Relaxed point defects in ZnAl2O4 (Fd-3m)

Each is one defect in a periodic cell, named by the atoms that it adds and removes. Nearby atoms may have rearranged, and its site needn't be the most stable one. Unless it was free, the lattice is the bulk crystal's, which may come from another functional.

N in place of one O atom (Al24NO47Zn12, charge +1, atomic moments summing to 1.5 μB), loosely relaxed in r2SCAN:
84
Lattice="-8.0786 -4.0393 4.0393 -4.0393 4.0393 8.0786 -4.0393 8.0786 -4.0393" pbc="T T T"
Al -4.042 6.05 -2.023
O -5.953 6.163 -1.906
O -9.994 3.912 -0.129
O -4.147 6.177 -0.122
O -5.942 7.961 -0.116
Al -2.031 2.021 -0.006
Al -8.084 4.04 0.003
Al -6.046 6.059 -0.004
O -3.927 1.903 0.12
O -6.181 4.162 0.123
O -7.978 5.948 0.141
Zn -11.173 5.009 0.946
Zn -7.068 1.007 1.009
Zn -7.067 9.09 0.997
O -3.929 0.111 1.907
O -10.218 1.902 1.898
O -2.134 1.9 1.903
O -7.973 4.17 1.914
O -6.136 5.948 1.905
Al -10.094 -0.002 2.021
Al -2.033 -0.004 2.015
Al -4.037 2.016 2.021
Al -6.039 4.035 2.018
O -8.19 -0.115 2.134
O -5.948 2.135 2.133
O -12.247 3.911 2.122
O -4.148 3.919 2.131
N -10.042 6.044 2.055
Al -7.977 6.065 2.051
O -8.218 7.944 2.128
Zn -5.053 -1.014 3.022
Zn -9.091 3.013 3.024
Zn -5.025 7.081 3.038
O -8.213 -1.911 3.902
O -9.982 -0.114 3.925
O -4.16 2.13 3.926
O -5.944 3.933 3.916
O -8.188 6.181 3.93
O -9.99 7.937 3.892
Al -8.082 -0.003 4.034
Al -6.063 2.038 4.028
Al -12.113 4.04 4.032
Al -4.034 4.039 4.033
Al -8.065 8.081 4.048
O -10.201 4.171 4.141
O -11.974 5.949 4.137
Al -10.065 6.062 4.144
O -6.175 8.192 4.148
O -7.971 9.973 4.145
O -6.169 0.106 4.172
O -7.961 1.903 4.154
Zn -11.107 1.007 5.047
Zn -11.119 9.088 5.047
Zn -7.057 5.042 5.059
O -7.941 0.107 5.945
O -6.176 1.957 5.94
O -11.994 4.161 5.936
O -3.922 4.155 5.934
O -7.968 8.192 5.94
O -10.21 5.948 5.983
Al -6.051 0.124 6.06
Al -8.088 2.037 6.052
Al -10.099 4.035 6.076
Al -12.119 6.058 6.07
O -9.983 2.135 6.167
O -8.201 3.932 6.171
O -14.021 6.165 6.165
O -5.95 6.179 6.166
O -12.232 7.961 6.174
Zn -9.092 -1.014 7.061
Zn -5.038 3.06 7.079
Zn -9.077 7.083 7.092
O -8.189 2.13 7.955
O -9.985 3.918 7.966
O -12.238 6.177 7.968
Al -10.094 2.014 8.079
Al -8.083 4.039 8.081
Al -14.139 6.049 8.075
O -10.208 0.11 8.186
O -11.996 1.903 8.187
O -6.183 4.156 8.194
O -10.212 1.899 9.982
Al -10.101 -0.004 10.082
Al -12.122 2.02 10.084

N in place of one O atom (Al24NO47Zn12, charge +3), loosely relaxed in r2SCAN:
84
Lattice="-8.0786 -4.0393 4.0393 -4.0393 4.0393 8.0786 -4.0393 8.0786 -4.0393" pbc="T T T"
Al -4.063 6.037 -2.036
O -5.967 6.159 -1.898
O -9.978 3.873 -0.153
O -4.136 6.212 -0.135
O -6.012 7.957 -0.106
Al -2.025 2.035 0.025
Al -8.078 4.039 -0.02
Al -6.061 6.05 -0.017
O -3.927 1.913 0.145
O -6.176 4.165 0.119
O -7.997 5.94 0.174
Zn -11.206 4.893 0.886
Zn -7.129 9.098 1.001
Zn -7.081 1.024 1.064
O -3.945 0.125 1.934
O -10.235 1.882 1.866
O -2.133 1.907 1.929
O -7.956 4.187 1.908
O -6.09 5.963 1.896
Al -2.079 -0.003 2.013
Al -4.032 2.033 2.043
Al -5.992 4.056 2.015
O -5.963 2.168 2.15
O -12.321 3.906 2.117
O -4.13 3.937 2.14
Al -7.887 6.079 2.052
O -8.295 7.895 2.11
O -8.193 -0.105 2.169
N -10.109 5.283 2.503
Zn -8.917 2.796 2.837
Zn -4.968 7.079 3.033
Zn -5.067 -0.995 3.059
O -10.155 4.382 3.493
O -9.978 -0.105 3.942
O -4.176 2.16 3.939
O -5.949 3.976 3.913
O -8.205 6.203 3.921
O -10.005 8.004 3.878
O -8.175 -1.902 3.957
Al -6.06 2.083 4.035
Al -12.276 4.053 4.005
Al -4.032 4.062 4.046
Al -8.048 8.101 4.034
Al -8.076 -0.009 4.072
O -11.95 5.936 4.147
O -6.165 8.17 4.12
O -7.97 9.972 4.126
O -6.17 0.136 4.218
O -7.964 1.918 4.182
Al -10.067 6.248 4.223
Zn -11.1 1.029 5.054
Zn -7.047 5.064 5.078
Zn -11.164 9.137 5.06
O -11.902 4.136 5.842
O -6.196 2.048 5.942
O -3.91 4.167 5.946
O -7.975 8.181 5.924
O -7.925 0.136 5.978
O -10.189 5.911 5.976
Al -6.062 0.27 6.079
Al -8.113 2.083 6.065
O -14.012 6.126 6.142
Al -12.134 6.059 6.066
Al -6.06 8.054 6.063
O -9.998 2.196 6.173
O -8.252 3.982 6.171
O -5.933 6.179 6.197
O -12.216 7.941 6.162
Al -10.104 4.063 6.297
Zn -9.096 -0.995 7.064
Zn -5.029 3.1 7.095
Zn -9.043 7.094 7.125
O -8.199 2.167 7.953
Al -14.138 6.026 8.042
O -12.225 6.154 7.958
Al -10.083 2.009 8.127
O -9.983 3.926 8.072
Al -8.074 4.06 8.12
O -10.197 0.12 8.196
O -11.973 1.922 8.21
O -6.193 4.169 8.204
O -10.194 1.894 10.015
Al -10.096 -0.015 10.082
Al -12.101 2.028 10.111

N in place of one O atom (Al24NO47Zn12, atomic moments summing to 0.7 μB), loosely relaxed in r2SCAN:
84
Lattice="-8.0786 -4.0393 4.0393 -4.0393 4.0393 8.0786 -4.0393 8.0786 -4.0393" pbc="T T T"
Al -4.042 6.056 -2.023
O -5.953 6.166 -1.901
O -9.992 3.909 -0.13
O -4.153 6.175 -0.116
O -5.941 7.962 -0.115
Al -2.018 2.018 -0.005
Al -8.085 4.039 0.005
Al -6.058 6.061 0.003
O -3.923 1.902 0.116
O -6.176 4.161 0.113
O -7.981 5.945 0.14
Zn -7.068 1.013 1.013
Zn -11.115 5.035 1
Zn -7.071 9.082 1.005
O -3.924 0.11 1.907
O -10.216 1.906 1.899
O -2.134 1.9 1.902
O -7.95 4.148 1.911
O -6.154 5.942 1.908
Al -2.022 -0.005 2.017
Al -4.035 2.016 2.02
Al -6.046 4.034 2.014
O -8.197 -0.113 2.127
O -5.938 2.139 2.126
O -12.245 3.909 2.124
O -4.147 3.923 2.13
Al -8.035 6.048 2.062
N -10.056 6.182 2.06
O -8.189 7.953 2.139
Zn -5.058 -1.012 3.033
Zn -9.093 3.029 3.023
Zn -5.038 7.076 3.035
O -8.21 -1.907 3.905
O -9.988 -0.113 3.918
O -4.153 2.131 3.923
O -5.939 3.924 3.919
O -8.169 6.179 3.947
O -9.977 7.954 3.928
Al -8.083 0.002 4.033
Al -6.063 2.025 4.03
Al -12.11 4.04 4.031
Al -4.034 4.035 4.034
Al -8.074 8.085 4.041
O -6.181 0.137 4.129
O -7.967 1.916 4.148
O -11.975 5.945 4.133
Al -10.054 6.048 4.08
O -7.966 9.981 4.149
O -10.203 4.149 4.164
O -6.171 8.197 4.151
Zn -11.102 1.013 5.047
Zn -11.111 9.083 5.045
Zn -7.056 5.034 5.06
O -7.986 0.138 5.935
O -6.177 1.915 5.939
O -3.924 4.149 5.936
O -12.003 4.16 5.94
O -7.964 8.197 5.944
Al -6.073 0.021 6.043
O -10.207 5.943 5.961
Al -8.086 2.025 6.052
Al -10.102 4.035 6.068
Al -12.113 6.06 6.056
Al -6.059 8.079 6.056
O -9.99 2.139 6.178
O -8.196 3.925 6.177
O -14.016 6.165 6.161
O -5.948 6.176 6.167
O -12.23 7.961 6.174
Zn -9.082 -1.012 7.057
Zn -5.049 3.031 7.067
Zn -9.081 7.076 7.079
O -8.192 2.132 7.963
O -9.985 3.923 7.968
O -12.231 6.174 7.961
Al -10.095 2.016 8.08
Al -8.081 4.035 8.082
Al -14.138 6.056 8.072
O -10.209 0.11 8.19
O -11.999 1.902 8.192
O -6.18 4.15 8.191
O -10.213 1.899 9.982
Al -10.098 -0.006 10.092
Al -12.121 2.018 10.096

N in place of one O atom (Al24NO47Zn12, charge +2, atomic moments summing to 0.7 μB), loosely relaxed in r2SCAN:
84
Lattice="-8.0786 -4.0393 4.0393 -4.0393 4.0393 8.0786 -4.0393 8.0786 -4.0393" pbc="T T T"
Al -4.062 6.047 -2.036
O -5.972 6.152 -1.893
O -9.97 3.876 -0.147
O -4.124 6.217 -0.137
O -5.977 7.962 -0.109
Al -2.028 2.032 0.02
Al -8.064 4.031 -0.011
Al -6.055 6.058 -0.006
O -3.929 1.908 0.142
O -6.157 4.167 0.111
O -7.994 5.932 0.172
Zn -11.194 4.928 0.891
Zn -7.112 9.07 1.012
Zn -7.083 1.036 1.068
O -3.937 0.115 1.933
O -10.226 1.885 1.874
O -2.136 1.903 1.921
O -7.905 4.145 1.902
O -6.115 5.958 1.902
Al -2.065 -0.012 2.012
Al -4.029 2.025 2.046
Al -6.006 4.043 2.014
O -12.326 3.896 2.084
O -4.132 3.932 2.145
Al -7.948 6.026 2.068
O -8.298 7.878 2.112
O -8.192 -0.105 2.164
O -5.938 2.149 2.154
N -10.116 5.426 2.447
Zn -8.972 2.888 2.891
Zn -4.983 7.082 3.015
Zn -5.06 -1.003 3.065
O -10.187 4.427 3.495
O -8.19 -1.897 3.942
O -9.981 -0.105 3.943
O -4.163 2.147 3.949
O -5.94 3.961 3.923
O -8.191 6.206 3.946
O -10.001 8.001 3.889
Al -6.057 2.071 4.036
Al -12.204 4.08 3.96
Al -8.045 8.088 4.036
Al -8.08 -0.003 4.066
Al -4.033 4.055 4.05
O -6.16 8.176 4.123
O -7.967 9.964 4.125
O -6.173 0.128 4.216
O -7.969 1.919 4.173
O -11.985 5.971 4.171
Al -10.072 6.225 4.21
Zn -11.109 1.029 5.051
Zn -7.049 5.063 5.075
Zn -11.159 9.128 5.065
O -11.897 4.132 5.839
O -6.195 2.032 5.945
O -7.968 8.188 5.928
O -7.93 0.134 5.976
O -3.913 4.167 5.951
O -10.188 5.908 5.977
Al -6.064 0.246 6.085
Al -8.112 2.074 6.06
Al -12.14 6.055 6.055
Al -14.135 8.065 6.051
Al -6.056 8.067 6.064
O -9.997 2.189 6.175
O -8.251 3.973 6.172
O -14.021 6.129 6.154
O -5.936 6.182 6.194
O -12.221 7.943 6.168
Al -10.108 4.063 6.289
Zn -9.099 -1 7.065
Zn -5.028 3.088 7.097
Zn -9.045 7.093 7.114
O -12.22 6.147 7.948
O -8.203 2.16 7.954
Al -10.089 2.007 8.125
O -9.985 3.924 8.07
Al -8.074 4.054 8.119
Al -14.133 6.033 8.054
O -10.202 0.121 8.199
O -11.983 1.924 8.204
O -6.198 4.163 8.196
O -10.199 1.897 10.014
Al -12.107 2.03 10.107

N in place of one O atom (Al52NO103Zn26, charge -1), relaxed in r2SCAN:
182
Lattice="12.1179 4.0393 0 4.0393 0 12.1179 0 -12.1179 4.0393" pbc="T T T"
Al 6.059 2.018 0.002
Zn 9.085 1.012 1.009
O 1.903 -2.131 1.905
O 9.981 -2.132 1.902
O 4.186 0.086 1.893
O 12.231 0.118 1.904
Al 2.02 -4.029 2.022
Al 8.079 -2.017 2.02
Al 6.059 0.004 2.018
Al 12.114 2.025 2.019
O 3.926 -4.147 2.136
O 6.183 -1.908 2.138
O 7.967 -0.114 2.138
O 10.202 2.126 2.138
Zn 7.072 -5.048 3.027
Zn 3.021 -0.974 3.024
Zn 11.105 -1.003 3.03
O 6.18 -8.19 3.92
O 3.928 -5.934 3.922
O 11.98 -5.948 3.899
O 10.205 -4.152 3.912
O 2.137 -4.146 3.925
O 7.968 -1.904 3.925
O 6.178 -0.118 3.93
O 11.991 2.127 3.927
Al 8.078 -8.077 4.039
Al 2.016 -6.054 4.042
Al 10.1 -6.06 4.035
Al 4.04 -4.034 4.04
Al 12.119 -4.041 4.038
Al 6.059 -2.016 4.039
Al 8.075 0.002 4.043
Al 10.091 2.02 4.04
O 4.185 -10.224 4.124
O 1.892 -7.928 4.124
O 12.226 -2.119 4.148
O 9.976 -7.967 4.15
O 8.191 -6.173 4.152
O 5.947 -3.921 4.154
O 4.155 -2.131 4.155
O 1.89 0.086 4.187
O 9.976 0.117 4.159
O 8.186 1.906 4.161
Zn 9.099 -3.027 5.046
Zn 13.127 1.015 5.049
Zn 1.046 -11.073 5.088
Zn 5.052 -7.068 5.051
Zn 5.051 1.014 5.055
O 5.939 -10.218 5.938
O 8.187 -7.964 5.944
O 1.898 -6.175 5.938
O 9.983 -6.175 5.941
O 4.159 -3.925 5.945
O 12.202 -3.89 5.93
O 5.947 -2.134 5.945
O 8.191 0.117 5.948
O 9.979 1.904 5.949
Al 3.983 -10.098 6.059
Al 2.018 -8.131 6.059
Al 10.096 -8.081 6.058
Al 8.086 -6.058 6.058
Al 6.065 -4.037 6.059
Al 4.039 -2.021 6.06
Al 12.12 -2.017 6.056
Al 10.097 0.002 6.063
N 2.123 -9.992 6.164
O 3.961 -8.155 6.194
O 11.977 -8.215 6.172
O 6.185 -5.935 6.175
O 7.971 -4.15 6.172
O 2.138 -1.912 6.181
O 10.208 -1.894 6.177
O 3.928 -0.121 6.18
O 12.001 -0.108 6.177
Zn 7.048 -9.093 7.068
Zn 3.031 -5.07 7.064
Zn 11.144 -5.062 7.055
Zn 7.072 -1.01 7.073
Al 2.017 -10.098 8.025
O 3.962 -9.963 8.002
O 2.154 -8.154 8.002
O 10.202 -8.201 7.967
O 7.971 -5.939 7.962
O 6.185 -4.15 7.961
O 3.928 -1.908 7.967
O 12 -1.897 7.967
O 10.214 -0.11 7.967
Al 4.042 -8.075 8.081
Al 12.116 -8.077 8.077
Al 6.067 -6.055 8.084
Al 8.09 -4.04 8.075
Al 10.103 -2.02 8.078
Al 4.041 0.001 8.077
Al 12.121 0.001 8.079
Al 14.142 2.017 8.077
O 5.962 -7.949 8.21
O 4.172 -6.155 8.207
O 12.201 -6.186 8.227
O 9.992 -3.927 8.19
O 8.2 -2.136 8.191
O 5.945 0.116 8.192
O 14.028 0.113 8.194
O 12.236 1.904 8.195
Zn 9.089 -7.069 9.089
Zn 5.056 -3.035 9.087
Zn 13.13 -3.025 9.092
Zn 9.089 1.014 9.096
O 12.224 -7.969 9.998
O 4.17 -7.946 10
O 5.956 -6.161 9.994
O 14.015 -6.18 9.981
O 8.2 -3.924 9.98
O 9.988 -2.135 9.981
O 4.152 0.113 9.975
O 12.239 0.119 9.982
O 14.025 1.907 9.982
Al 8.077 -10.095 10.105
Al 6.063 -8.07 10.105
Al 14.134 -8.078 10.099
Al 4.047 -6.053 10.102
Al 12.118 -6.061 10.1
Al 10.102 -4.039 10.096
Al 8.082 -2.019 10.097
Al 6.058 -0.001 10.1
Al 14.141 0.003 10.099
Al 12.12 2.023 10.097
O 6.181 -9.978 10.227
O 7.968 -8.191 10.224
O 10.205 -5.941 10.223
O 3.926 -4.149 10.219
O 11.999 -4.15 10.218
O 6.179 -1.913 10.204
O 14.257 -1.895 10.221
O 7.966 -0.122 10.205
O 10.222 2.139 10.208
Zn 3.027 -9.088 11.084
Zn 11.104 -9.088 11.111
Zn 7.078 -5.04 11.118
Zn 11.113 -1.004 11.105
Zn 15.153 3.038 11.109
O 7.965 -9.98 12.01
O 6.179 -8.191 12.01
O 14.254 -8.198 12.005
O 3.926 -5.936 12.009
O 11.999 -5.939 12.007
O 10.212 -4.15 12.007
O 7.966 -1.91 11.995
O 6.17 -0.135 11.98
O 14.254 -0.111 12.004
O 12.006 2.137 11.999
Al 6.058 -10.096 12.127
Al 8.079 -8.077 12.129
Al 10.097 -6.055 12.121
Al 4.041 -4.033 12.121
Al 12.118 -4.035 12.115
Al 6.058 -2.014 12.116
Al 14.139 -2.016 12.118
Al 8.075 0.003 12.119
O 4.153 -10.211 12.227
O 9.981 -7.961 12.239
O 8.195 -6.172 12.241
O 5.945 -3.921 12.235
O 14.023 -3.92 12.227
O 4.151 -2.136 12.23
O 12.235 -2.132 12.232
O 9.996 0.111 12.227
Zn 5.053 -7.066 13.134
Zn 13.129 -7.067 13.119
Zn 9.088 -3.017 13.131
O 5.942 -10.213 14.023
O 8.192 -7.961 14.031
O 9.984 -6.172 14.025
O 12.233 -3.92 14.018
Al 4.036 -10.098 14.136
Al 10.097 -8.079 14.141
Al 8.078 -6.055 14.143
Al 14.139 -4.039 14.132
O 3.918 -8.19 14.242
O 12.006 -8.191 14.25
O 6.177 -5.929 14.247
O 14.243 -5.941 14.241
Zn 7.056 -9.095 15.181
